Relaxed structures: P63/mmc MoTe2(0001) on P42/nmc ZrO2(101)

2 cells of MoTe2(0001) on 1 of ZrO2(101), with [11-20] along [010]; the film is strained by +3.0% and +1.4% in the plane and −1.4% along its normal. The learned potential PET-MAD placed the film on the substrate, for up to three pairs of terminations. DFT then relaxed up to 6 Å on each side of the interface, with the rest of the substrate held and the rest of the film rigid, and the same atoms of each slab alone.

The strained slab of P63/mmc MoTe2(0001) alone (8 Mo and 16 Te atoms), relaxed in r2SCAN+rVV10:
24
Lattice="3.5958 0 0 0 6.3232 0 0 0 38.4" pbc="T T F"
Te 1.789 1.031 6.965
Te 3.587 4.192 6.965
Mo 3.587 2.091 8.728
Mo 1.789 5.253 8.728
Te 1.789 1.031 10.493
Te 3.587 4.192 10.493
Te 3.589 2.106 13.917
Te 1.791 5.267 13.917
Mo 1.79 1.045 15.69
Mo 3.588 4.207 15.69
Te 3.587 2.104 17.462
Te 1.789 5.266 17.462
Te 1.788 1.043 20.937
Te 3.586 4.204 20.937
Mo 3.586 2.103 22.71
Mo 1.788 5.265 22.71
Te 1.79 1.042 24.481
Te 3.587 4.204 24.481
Te 3.592 2.115 27.86
Te 1.794 5.276 27.86
Mo 1.794 1.058 29.627
Mo 3.592 4.219 29.627
Te 3.593 2.116 31.395
Te 1.795 5.277 31.395
